Relaxed structures from a DFT study of Ru(Me-amd)2(CO)2 adsorbed on Ru(0001) precovered with 12.6 Si per nm²

They can include metastable forms and reference structures, such as a clean host or a free molecule. Learned potentials proposed many of the starting structures, and made any amorphous part.

A slab (Ru100Si20), relaxed in rev-vdW-DF2 with the first 50 atoms held:
120
Lattice="13.5531 0 0 -6.7765 11.7373 0 0 0 22.5" pbc="T T F"
Ru 0 1.565 6
Ru 2.711 1.565 6
Ru 5.421 1.565 6
Ru 8.132 1.565 6
Ru 10.842 1.565 6
Ru -1.355 3.912 6
Ru 1.355 3.912 6
Ru 4.066 3.912 6
Ru 6.777 3.912 6
Ru 9.487 3.912 6
Ru -2.711 6.26 6
Ru 0 6.26 6
Ru 2.711 6.26 6
Ru 5.421 6.26 6
Ru 8.132 6.26 6
Ru -4.066 8.607 6
Ru -1.355 8.607 6
Ru 1.355 8.607 6
Ru 4.066 8.607 6
Ru 6.776 8.607 6
Ru -5.421 10.955 6
Ru -2.711 10.955 6
Ru 0 10.955 6
Ru 2.711 10.955 6
Ru 5.421 10.955 6
Ru 1.355 0.782 8.138
Ru 4.066 0.782 8.138
Ru 6.777 0.782 8.138
Ru 9.487 0.782 8.138
Ru 12.198 0.782 8.138
Ru 0 3.13 8.138
Ru 2.711 3.13 8.138
Ru 5.421 3.13 8.138
Ru 8.132 3.13 8.138
Ru 10.843 3.13 8.138
Ru -1.355 5.477 8.138
Ru 1.355 5.477 8.138
Ru 4.066 5.477 8.138
Ru 6.777 5.477 8.138
Ru 9.487 5.477 8.138
Ru -2.711 7.825 8.138
Ru 0 7.825 8.138
Ru 2.711 7.825 8.138
Ru 5.421 7.825 8.138
Ru 8.132 7.825 8.138
Ru -4.066 10.172 8.138
Ru -1.355 10.172 8.138
Ru 1.355 10.172 8.138
Ru 4.066 10.172 8.138
Ru 6.777 10.172 8.138
Ru 0.014 1.557 10.245
Ru 2.722 1.571 10.248
Ru 5.432 1.555 10.209
Ru 8.13 1.583 10.235
Ru 6.797 3.908 10.233
Ru 8.146 6.244 10.233
Ru -2.727 6.253 10.235
Ru 0.019 6.272 10.195
Ru 5.405 6.269 10.204
Ru -4.052 8.603 10.209
Ru -5.421 10.942 10.248
Ru 2.71 10.933 10.195
Ru 10.843 1.595 10.25
Ru -1.381 3.897 10.25
Ru 1.345 3.919 10.264
Ru 4.064 3.919 10.257
Ru 9.493 3.909 10.329
Ru 2.717 6.28 10.272
Ru -1.35 8.626 10.271
Ru 1.372 8.598 10.259
Ru 4.051 8.592 10.273
Ru 6.77 8.606 10.257
Ru -2.701 10.949 10.253
Ru -0.014 10.941 10.271
Ru 5.411 10.961 10.264
Ru 6.769 0.774 12.347
Ru 9.475 0.752 12.301
Ru 5.418 3.113 12.336
Ru -1.336 5.504 12.301
Ru 6.749 5.494 12.313
Ru -2.707 7.836 12.347
Ru 8.145 7.837 12.336
Ru 1.403 0.755 12.399
Ru 4.085 0.82 12.366
Ru 12.218 0.788 12.4
Ru 0.005 3.11 12.4
Ru 2.705 3.156 12.432
Ru 1.308 5.492 12.375
Ru 4.127 5.464 12.37
Ru 0.014 7.786 12.367
Ru 5.463 7.779 12.37
Ru -4.089 10.137 12.366
Ru 1.396 10.179 12.367
Ru 4.03 10.206 12.375
Ru 6.751 10.164 12.431
Ru 8.09 3.108 12.578
Ru 9.485 5.524 12.578
Ru 10.875 3.111 12.698
Ru -1.394 10.195 12.694
Ru 2.755 7.798 12.973
Si 8.17 1.39 14.317
Si 6.654 4.096 14.312
Si 2.734 5.792 14.339
Si -2.54 6.315 14.317
Si 7.911 6.276 14.313
Si -1.338 8.402 14.342
Si 4.481 8.82 14.339
Si 0.187 11.043 14.342
Si -2.946 11.091 14.331
Si 10.617 1.318 14.364
Si 2.957 1.726 14.42
Si 4.242 3.815 14.404
Si 1.13 3.921 14.414
Si -1.256 4.231 14.364
Si 6.948 8.505 14.404
Si 1.093 8.759 14.369
Si -5.436 10.661 14.419
Si 5.301 11.144 14.414
Si 0.359 1.356 14.486
Si 9.422 3.95 14.539

A slab (Ru100Si20), relaxed in rev-vdW-DF2 with the first 50 atoms held:
120
Lattice="13.5531 0 0 -6.7765 11.7373 0 0 0 22.5" pbc="T T F"
Ru 0 1.565 6
Ru 2.711 1.565 6
Ru 5.421 1.565 6
Ru 8.132 1.565 6
Ru 10.842 1.565 6
Ru -1.355 3.912 6
Ru 1.355 3.912 6
Ru 4.066 3.912 6
Ru 6.777 3.912 6
Ru 9.487 3.912 6
Ru -2.711 6.26 6
Ru 0 6.26 6
Ru 2.711 6.26 6
Ru 5.421 6.26 6
Ru 8.132 6.26 6
Ru -4.066 8.607 6
Ru -1.355 8.607 6
Ru 1.355 8.607 6
Ru 4.066 8.607 6
Ru 6.776 8.607 6
Ru -5.421 10.955 6
Ru -2.711 10.955 6
Ru 0 10.955 6
Ru 2.711 10.955 6
Ru 5.421 10.955 6
Ru 1.355 0.782 8.138
Ru 4.066 0.782 8.138
Ru 6.777 0.782 8.138
Ru 9.487 0.782 8.138
Ru 12.198 0.782 8.138
Ru 0 3.13 8.138
Ru 2.711 3.13 8.138
Ru 5.421 3.13 8.138
Ru 8.132 3.13 8.138
Ru 10.843 3.13 8.138
Ru -1.355 5.477 8.138
Ru 1.355 5.477 8.138
Ru 4.066 5.477 8.138
Ru 6.777 5.477 8.138
Ru 9.487 5.477 8.138
Ru -2.711 7.825 8.138
Ru 0 7.825 8.138
Ru 2.711 7.825 8.138
Ru 5.421 7.825 8.138
Ru 8.132 7.825 8.138
Ru -4.066 10.172 8.138
Ru -1.355 10.172 8.138
Ru 1.355 10.172 8.138
Ru 4.066 10.172 8.138
Ru 6.777 10.172 8.138
Ru 0.013 1.561 10.231
Ru 5.428 1.587 10.225
Ru 8.129 1.572 10.243
Ru 10.84 1.567 10.231
Ru -1.356 3.919 10.239
Ru 4.086 3.885 10.243
Ru 6.76 3.89 10.248
Ru 9.476 3.912 10.242
Ru 5.428 6.248 10.243
Ru 2.701 6.254 10.228
Ru 8.135 6.25 10.234
Ru -4.059 8.616 10.224
Ru 1.35 8.618 10.241
Ru 4.078 8.617 10.239
Ru 6.773 8.605 10.244
Ru -2.689 10.92 10.248
Ru -0.034 10.929 10.231
Ru 2.712 10.95 10.234
Ru 2.712 1.573 10.252
Ru 1.365 3.937 10.265
Ru -2.717 6.265 10.266
Ru 0.026 6.272 10.285
Ru -1.352 8.634 10.28
Ru -5.412 10.952 10.255
Ru 5.416 10.95 10.257
Ru 4.073 0.803 12.306
Ru 6.776 0.78 12.313
Ru 4.104 5.441 12.326
Ru 8.127 7.812 12.345
Ru 1.34 0.789 12.391
Ru 9.541 0.79 12.359
Ru 12.216 0.795 12.36
Ru 0.029 3.143 12.353
Ru 2.719 3.096 12.384
Ru 8.134 3.07 12.387
Ru 10.813 3.138 12.365
Ru -1.347 5.45 12.364
Ru 6.759 5.453 12.359
Ru 9.498 5.472 12.421
Ru -2.768 7.802 12.389
Ru 2.75 7.832 12.368
Ru 5.422 7.809 12.373
Ru -4.087 10.146 12.38
Ru 1.349 10.209 12.353
Ru 6.777 10.167 12.382
Ru 0.046 7.832 12.46
Ru 4.054 10.216 12.454
Ru 1.361 5.524 12.572
Ru 5.438 3.101 12.924
Ru -1.399 10.167 12.867
Si 3.138 6.318 14.343
Si -3.011 11.248 14.336
Si 0.258 11.186 14.348
Si 10.919 0.079 14.35
Si 3.785 2.046 14.385
Si 7.084 2.011 14.392
Si 9.584 2.304 14.362
Si 1.321 2.581 14.409
Si -2.51 4.44 14.41
Si -0.1 4.576 14.428
Si 5.428 5.039 14.384
Si 7.755 6.364 14.372
Si -1.446 8.222 14.369
Si 6.756 8.569 14.368
Si 4.193 8.651 14.382
Si 1.766 9.036 14.386
Si -0.106 0.675 14.487
Si -3.426 6.642 14.53
Si -5.417 10.56 14.453
Si 0.674 6.852 14.696

A slab (Ru100Si20), relaxed in rev-vdW-DF2 with the first 50 atoms held:
120
Lattice="13.5531 0 0 -6.7765 11.7373 0 0 0 22.5" pbc="T T F"
Ru 0 1.565 6
Ru 2.711 1.565 6
Ru 5.421 1.565 6
Ru 8.132 1.565 6
Ru 10.842 1.565 6
Ru -1.355 3.912 6
Ru 1.355 3.912 6
Ru 4.066 3.912 6
Ru 6.777 3.912 6
Ru 9.487 3.912 6
Ru -2.711 6.26 6
Ru 0 6.26 6
Ru 2.711 6.26 6
Ru 5.421 6.26 6
Ru 8.132 6.26 6
Ru -4.066 8.607 6
Ru -1.355 8.607 6
Ru 1.355 8.607 6
Ru 4.066 8.607 6
Ru 6.776 8.607 6
Ru -5.421 10.955 6
Ru -2.711 10.955 6
Ru 0 10.955 6
Ru 2.711 10.955 6
Ru 5.421 10.955 6
Ru 1.355 0.782 8.138
Ru 4.066 0.782 8.138
Ru 6.777 0.782 8.138
Ru 9.487 0.782 8.138
Ru 12.198 0.782 8.138
Ru 0 3.13 8.138
Ru 2.711 3.13 8.138
Ru 5.421 3.13 8.138
Ru 8.132 3.13 8.138
Ru 10.843 3.13 8.138
Ru -1.355 5.477 8.138
Ru 1.355 5.477 8.138
Ru 4.066 5.477 8.138
Ru 6.777 5.477 8.138
Ru 9.487 5.477 8.138
Ru -2.711 7.825 8.138
Ru 0 7.825 8.138
Ru 2.711 7.825 8.138
Ru 5.421 7.825 8.138
Ru 8.132 7.825 8.138
Ru -4.066 10.172 8.138
Ru -1.355 10.172 8.138
Ru 1.355 10.172 8.138
Ru 4.066 10.172 8.138
Ru 6.777 10.172 8.138
Ru 8.117 1.559 10.211
Ru 1.359 3.9 10.198
Ru 9.491 3.9 10.247
Ru 5.413 6.25 10.211
Ru -2.72 6.256 10.237
Ru 2.718 6.283 10.242
Ru 8.122 6.254 10.243
Ru -4.062 8.61 10.2
Ru 4.053 8.6 10.237
Ru 6.778 8.616 10.239
Ru 2.708 10.941 10.224
Ru -2.724 10.969 10.236
Ru 0.002 10.952 10.244
Ru 5.443 10.961 10.2
Ru 2.705 1.547 10.281
Ru 0.011 1.56 10.271
Ru 5.413 1.575 10.292
Ru 10.85 1.557 10.253
Ru -1.344 3.919 10.258
Ru 4.089 3.902 10.266
Ru 6.77 3.908 10.264
Ru 0.008 6.288 10.255
Ru -1.329 8.581 10.256
Ru 1.353 8.601 10.318
Ru -5.425 10.989 10.254
Ru 9.476 0.786 12.334
Ru 2.688 3.149 12.35
Ru 1.385 5.452 12.317
Ru 4.084 5.488 12.35
Ru -2.756 7.815 12.344
Ru 5.454 7.81 12.347
Ru 8.148 7.849 12.343
Ru -4.059 10.149 12.335
Ru 4.121 10.178 12.311
Ru 12.158 0.738 12.368
Ru 6.782 0.798 12.386
Ru 8.172 3.085 12.372
Ru 10.875 3.123 12.412
Ru 0.031 3.192 12.37
Ru -1.369 5.49 12.394
Ru 6.771 5.526 12.367
Ru 9.463 5.454 12.406
Ru -1.372 10.143 12.361
Ru 6.758 10.176 12.363
Ru 4.065 0.742 12.501
Ru 1.382 10.217 12.484
Ru 2.763 7.824 12.627
Ru 5.484 3.172 12.745
Ru -0.016 7.821 12.721
Ru 1.294 0.806 12.847
Si -0.407 1.796 14.317
Si 3.857 4.03 14.326
Si 7.111 4.11 14.331
Si 4.303 8.764 14.322
Si 2.97 10.907 14.301
Si -0.099 10.988 14.302
Si 5.448 1.403 14.448
Si 10.668 1.422 14.396
Si 2.857 1.789 14.402
Si 9.593 3.622 14.443
Si -1.334 4.128 14.432
Si 0.212 5.989 14.372
Si 2.674 6.121 14.351
Si -3.012 6.303 14.406
Si 8.026 6.461 14.367
Si -1.666 8.452 14.424
Si 6.792 8.61 14.354
Si -5.348 10.634 14.351
Si -2.801 10.63 14.394
Si 1.341 8.82 14.55

A slab (Ru100Si20), relaxed in rev-vdW-DF2 with the first 50 atoms held:
120
Lattice="13.5531 0 0 -6.7765 11.7373 0 0 0 22.5" pbc="T T F"
Ru 0 1.565 6
Ru 2.711 1.565 6
Ru 5.421 1.565 6
Ru 8.132 1.565 6
Ru 10.842 1.565 6
Ru -1.355 3.912 6
Ru 1.355 3.912 6
Ru 4.066 3.912 6
Ru 6.777 3.912 6
Ru 9.487 3.912 6
Ru -2.711 6.26 6
Ru 0 6.26 6
Ru 2.711 6.26 6
Ru 5.421 6.26 6
Ru 8.132 6.26 6
Ru -4.066 8.607 6
Ru -1.355 8.607 6
Ru 1.355 8.607 6
Ru 4.066 8.607 6
Ru 6.776 8.607 6
Ru -5.421 10.955 6
Ru -2.711 10.955 6
Ru 0 10.955 6
Ru 2.711 10.955 6
Ru 5.421 10.955 6
Ru 1.355 0.782 8.138
Ru 4.066 0.782 8.138
Ru 6.777 0.782 8.138
Ru 9.487 0.782 8.138
Ru 12.198 0.782 8.138
Ru 0 3.13 8.138
Ru 2.711 3.13 8.138
Ru 5.421 3.13 8.138
Ru 8.132 3.13 8.138
Ru 10.843 3.13 8.138
Ru -1.355 5.477 8.138
Ru 1.355 5.477 8.138
Ru 4.066 5.477 8.138
Ru 6.777 5.477 8.138
Ru 9.487 5.477 8.138
Ru -2.711 7.825 8.138
Ru 0 7.825 8.138
Ru 2.711 7.825 8.138
Ru 5.421 7.825 8.138
Ru 8.132 7.825 8.138
Ru -4.066 10.172 8.138
Ru -1.355 10.172 8.138
Ru 1.355 10.172 8.138
Ru 4.066 10.172 8.138
Ru 6.777 10.172 8.138
Ru 0.01 1.561 10.24
Ru 2.71 1.577 10.243
Ru 5.431 1.595 10.22
Ru 8.138 1.572 10.235
Ru 10.842 1.571 10.249
Ru 1.354 3.915 10.247
Ru 6.762 3.885 10.242
Ru 9.49 3.91 10.245
Ru 0 6.256 10.226
Ru 8.143 6.26 10.213
Ru -4.057 8.613 10.215
Ru -2.691 10.934 10.229
Ru 2.703 10.941 10.234
Ru -1.366 3.916 10.258
Ru 4.091 3.904 10.257
Ru 5.415 6.247 10.259
Ru -2.705 6.257 10.251
Ru 2.713 6.27 10.256
Ru -1.354 8.628 10.259
Ru 1.357 8.619 10.259
Ru 4.073 8.604 10.264
Ru 6.769 8.606 10.253
Ru -0.01 10.924 10.251
Ru -5.421 10.958 10.259
Ru 5.41 10.951 10.271
Ru 4.075 0.819 12.286
Ru 6.782 0.799 12.3
Ru 6.792 5.456 12.325
Ru 8.143 7.825 12.324
Ru -4.071 10.164 12.346
Ru 1.358 0.798 12.409
Ru 9.528 0.777 12.359
Ru 12.215 0.78 12.382
Ru 0.03 3.147 12.373
Ru 2.722 3.117 12.367
Ru 8.153 3.07 12.385
Ru 10.813 3.146 12.439
Ru -1.357 5.481 12.426
Ru 1.337 5.494 12.375
Ru 4.086 5.474 12.393
Ru 9.469 5.482 12.369
Ru -2.758 7.83 12.366
Ru -0.018 7.811 12.361
Ru 2.702 7.806 12.445
Ru 5.429 7.806 12.421
Ru 1.367 10.178 12.44
Ru 4.057 10.18 12.44
Ru 6.786 10.175 12.412
Ru -1.403 10.201 12.665
Ru 5.446 3.113 12.921
Si 8.033 6.259 14.29
Si -1.412 8.396 14.335
Si -2.884 11.227 14.308
Si 0.16 11.211 14.321
Si 10.869 0.059 14.351
Si 3.816 2.048 14.366
Si 7.075 2.015 14.394
Si 9.568 2.264 14.367
Si 1.409 2.47 14.435
Si 0.322 4.577 14.425
Si 5.663 5.006 14.384
Si -2.961 6.399 14.38
Si 7.168 8.573 14.445
Si 1.067 8.736 14.383
Si -0.096 0.611 14.499
Si -2.014 4.217 14.534
Si 1.895 6.523 14.526
Si 4.178 6.856 14.505
Si 4.848 9.138 14.52
Si -5.245 10.614 14.48

A slab (C10H18N4O2Ru101Si20), relaxed in rev-vdW-DF2 with the first 50 atoms held:
155
Lattice="13.5531 0 0 -6.7765 11.7373 0 0 0 30" pbc="T T F"
Ru 0 1.565 6
Ru 2.711 1.565 6
Ru 5.421 1.565 6
Ru 8.132 1.565 6
Ru 10.842 1.565 6
Ru -1.355 3.912 6
Ru 1.355 3.912 6
Ru 4.066 3.912 6
Ru 6.777 3.912 6
Ru 9.487 3.912 6
Ru -2.711 6.26 6
Ru 0 6.26 6
Ru 2.711 6.26 6
Ru 5.421 6.26 6
Ru 8.132 6.26 6
Ru -4.066 8.607 6
Ru -1.355 8.607 6
Ru 1.355 8.607 6
Ru 4.066 8.607 6
Ru 6.776 8.607 6
Ru -5.421 10.955 6
Ru -2.711 10.955 6
Ru 0 10.955 6
Ru 2.711 10.955 6
Ru 5.421 10.955 6
Ru 1.355 0.782 8.138
Ru 4.066 0.782 8.138
Ru 6.777 0.782 8.138
Ru 9.487 0.782 8.138
Ru 12.198 0.782 8.138
Ru 0 3.13 8.138
Ru 2.711 3.13 8.138
Ru 5.421 3.13 8.138
Ru 8.132 3.13 8.138
Ru 10.843 3.13 8.138
Ru -1.355 5.477 8.138
Ru 1.355 5.477 8.138
Ru 4.066 5.477 8.138
Ru 6.777 5.477 8.138
Ru 9.487 5.477 8.138
Ru -2.711 7.825 8.138
Ru 0 7.825 8.138
Ru 2.711 7.825 8.138
Ru 5.421 7.825 8.138
Ru 8.132 7.825 8.138
Ru -4.066 10.172 8.138
Ru -1.355 10.172 8.138
Ru 1.355 10.172 8.138
Ru 4.066 10.172 8.138
Ru 6.777 10.172 8.138
Ru 2.713 1.574 10.25
Ru 5.421 1.589 10.227
Ru -1.356 3.912 10.243
Ru 1.362 3.912 10.242
Ru 9.483 3.917 10.249
Ru 5.42 6.241 10.248
Ru 2.714 6.262 10.243
Ru 8.134 6.258 10.237
Ru -4.054 8.618 10.228
Ru 1.351 8.618 10.23
Ru 4.062 8.605 10.239
Ru 6.78 8.606 10.237
Ru -2.688 10.926 10.247
Ru -0.021 10.924 10.247
Ru 5.421 10.961 10.238
Ru 0.001 1.556 10.251
Ru 8.129 1.575 10.251
Ru 10.842 1.558 10.252
Ru 4.091 3.896 10.252
Ru 6.755 3.897 10.251
Ru -2.717 6.273 10.265
Ru 0.003 6.271 10.255
Ru -1.358 8.64 10.261
Ru -5.407 10.956 10.255
Ru 2.697 10.956 10.255
Ru 4.07 0.805 12.312
Ru 6.778 0.803 12.312
Ru 5.427 7.813 12.338
Ru 1.344 0.787 12.396
Ru 9.508 0.786 12.395
Ru 12.2 0.76 12.435
Ru 0.029 3.143 12.366
Ru 2.714 3.102 12.379
Ru 8.138 3.103 12.383
Ru 10.824 3.141 12.373
Ru -1.353 5.456 12.358
Ru 1.338 5.493 12.383
Ru 4.085 5.467 12.376
Ru 6.761 5.464 12.362
Ru 9.502 5.497 12.422
Ru -2.744 7.831 12.401
Ru 0.035 7.829 12.38
Ru 2.716 7.81 12.39
Ru 8.13 7.82 12.358
Ru -4.066 10.154 12.386
Ru 1.365 10.156 12.391
Ru 4.076 10.166 12.356
Ru 6.777 10.171 12.358
Ru 5.424 3.117 12.924
Ru -1.35 10.183 12.884
Si -3 11.246 14.343
Si 0.292 11.254 14.345
Si 3.792 2.055 14.39
Si 7.057 2.055 14.389
Si 1.355 2.671 14.433
Si 9.494 2.701 14.439
Si -2.543 4.609 14.414
Si -0.082 4.631 14.394
Si 5.447 5.043 14.408
Si 7.712 6.418 14.401
Si 0.876 6.838 14.448
Si -1.333 8.259 14.37
Si 6.701 8.627 14.354
Si 4.224 8.67 14.366
Si -5.426 10.602 14.427
Si 2.733 10.621 14.411
Si -0.043 0.771 14.52
Si 10.883 0.801 14.521
Si 3.252 6.47 14.455
Si -3.464 6.8 14.518
H 1.932 9.075 16.756
H 0.174 8.846 16.967
H 5.032 10.895 16.974
H 6.075 9.482 17.25
H 3.782 6.966 17.445
H 5.468 7.527 17.464
C 1.086 9.223 17.466
H 0.954 5.758 17.58
H -0.422 6.877 17.577
H 0.977 10.311 17.6
C 5.511 10.276 17.752
C 4.601 7.311 18.109
C 0.29 6.354 18.228
H 6.223 10.919 18.291
N 1.325 8.6 18.73
C 4.488 9.721 18.695
H 11.036 0.656 18.8
H 4.864 6.465 18.766
H -0.271 5.658 18.865
N 4.195 8.438 18.897
C 1.081 7.326 19.05
N 3.73 10.472 19.499
C 10.651 0.151 19.702
H 9.673 0.591 19.944
N 1.672 7.058 20.213
Ru 2.684 8.878 20.336
H 11.332 0.379 20.543
H 0.986 5.077 20.485
H 2.703 5.35 20.877
C 1.696 5.802 20.911
C 1.415 9.7 21.435
C 3.839 8.653 21.791
H 1.443 5.953 21.973
O 0.644 10.26 22.095
O 4.538 8.458 22.694

A slab (C10H18N4O2Ru101Si20), relaxed in rev-vdW-DF2 with the first 50 atoms held:
155
Lattice="13.5531 0 0 -6.7765 11.7373 0 0 0 30" pbc="T T F"
Ru 0 1.565 6
Ru 2.711 1.565 6
Ru 5.421 1.565 6
Ru 8.132 1.565 6
Ru 10.842 1.565 6
Ru -1.355 3.912 6
Ru 1.355 3.912 6
Ru 4.066 3.912 6
Ru 6.777 3.912 6
Ru 9.487 3.912 6
Ru -2.711 6.26 6
Ru 0 6.26 6
Ru 2.711 6.26 6
Ru 5.421 6.26 6
Ru 8.132 6.26 6
Ru -4.066 8.607 6
Ru -1.355 8.607 6
Ru 1.355 8.607 6
Ru 4.066 8.607 6
Ru 6.776 8.607 6
Ru -5.421 10.955 6
Ru -2.711 10.955 6
Ru 0 10.955 6
Ru 2.711 10.955 6
Ru 5.421 10.955 6
Ru 1.355 0.782 8.138
Ru 4.066 0.782 8.138
Ru 6.777 0.782 8.138
Ru 9.487 0.782 8.138
Ru 12.198 0.782 8.138
Ru 0 3.13 8.138
Ru 2.711 3.13 8.138
Ru 5.421 3.13 8.138
Ru 8.132 3.13 8.138
Ru 10.843 3.13 8.138
Ru -1.355 5.477 8.138
Ru 1.355 5.477 8.138
Ru 4.066 5.477 8.138
Ru 6.777 5.477 8.138
Ru 9.487 5.477 8.138
Ru -2.711 7.825 8.138
Ru 0 7.825 8.138
Ru 2.711 7.825 8.138
Ru 5.421 7.825 8.138
Ru 8.132 7.825 8.138
Ru -4.066 10.172 8.138
Ru -1.355 10.172 8.138
Ru 1.355 10.172 8.138
Ru 4.066 10.172 8.138
Ru 6.777 10.172 8.138
Ru 0.008 1.573 10.24
Ru 2.716 1.58 10.236
Ru 5.43 1.586 10.219
Ru 8.128 1.568 10.242
Ru 4.092 3.895 10.244
Ru 9.488 3.906 10.241
Ru 0.006 6.255 10.248
Ru 2.714 6.255 10.237
Ru 8.134 6.257 10.216
Ru -4.061 8.614 10.214
Ru -1.375 8.637 10.239
Ru 1.367 8.629 10.233
Ru 6.762 8.605 10.236
Ru -2.693 10.919 10.239
Ru -0.033 10.93 10.225
Ru 2.733 10.935 10.246
Ru 5.394 10.935 10.247
Ru -5.412 10.963 10.246
Ru 10.843 1.561 10.251
Ru -1.353 3.915 10.264
Ru 1.351 3.914 10.263
Ru 6.761 3.895 10.261
Ru -2.703 6.261 10.258
Ru 5.426 6.264 10.279
Ru 4.07 8.636 10.287
Ru 4.079 0.8 12.294
Ru 6.778 0.774 12.309
Ru 12.208 0.766 12.344
Ru -0.001 7.836 12.319
Ru 8.147 7.817 12.331
Ru 6.771 10.163 12.337
Ru 1.373 0.777 12.376
Ru 9.533 0.787 12.363
Ru 2.727 3.107 12.374
Ru 8.151 3.067 12.38
Ru 10.819 3.151 12.423
Ru 4.103 5.441 12.359
Ru -1.347 5.491 12.428
Ru 1.344 5.504 12.383
Ru 6.783 5.469 12.376
Ru 9.466 5.481 12.36
Ru -2.75 7.824 12.37
Ru 2.69 7.801 12.422
Ru 5.405 7.836 12.444
Ru -4.079 10.161 12.358
Ru 1.363 10.195 12.353
Ru 0.021 3.117 12.466
Ru -1.381 10.169 12.797
Ru 5.452 3.107 12.876
Ru 4.047 10.141 13.053
Si 8.043 6.288 14.314
Si 3.942 6.802 14.31
Si -1.32 8.27 14.332
Si 7.092 8.67 14.306
Si -5.436 10.893 14.344
Si 0.256 11.148 14.334
Si -2.971 11.228 14.326
Si 10.95 0.423 14.362
Si -0.09 1.151 14.408
Si 7.056 1.986 14.392
Si 3.839 2.054 14.356
Si 9.527 2.378 14.37
Si 5.597 4.949 14.425
Si -2.992 6.395 14.384
Si 1.135 7.171 14.355
Si 1.539 2.891 14.524
Si -2.003 4.229 14.517
Si 0.294 4.853 14.505
Si 2.181 9.449 14.474
Si 4.855 8.827 14.959
H 5.524 11.124 16.545
O 2.795 5.12 16.893
N 4.833 9.124 16.943
H 3.796 10.955 16.968
H 0.32 8.005 17.066
H 7.414 9.982 17.085
C 3.091 6.189 17.231
H 8.055 8.336 17.204
C 4.808 10.588 17.189
H 0.062 9.731 17.347
C 5.942 8.481 17.573
C 7.328 9.04 17.638
C 0.399 8.793 17.825
N 5.547 7.41 18.182
H 5.041 10.814 18.237
Ru 3.493 7.725 18.255
N 1.766 8.881 18.279
H 6.095 5.439 18.534
H 7.47 6.58 18.515
H -0.296 8.547 18.65
H 7.612 9.212 18.69
C 6.422 6.449 18.818
H 0.88 11.396 18.826
C 2.212 9.76 19.174
N 3.459 9.443 19.529
C 2.988 6.691 19.678
C 1.403 10.919 19.667
H 6.342 6.538 19.913
H 2.026 11.671 20.165
H 5.291 10.025 20.353
H 0.636 10.579 20.382
O 2.72 6.056 20.613
C 4.218 10.011 20.607
H 3.922 11.05 20.83
H 4.115 9.425 21.54
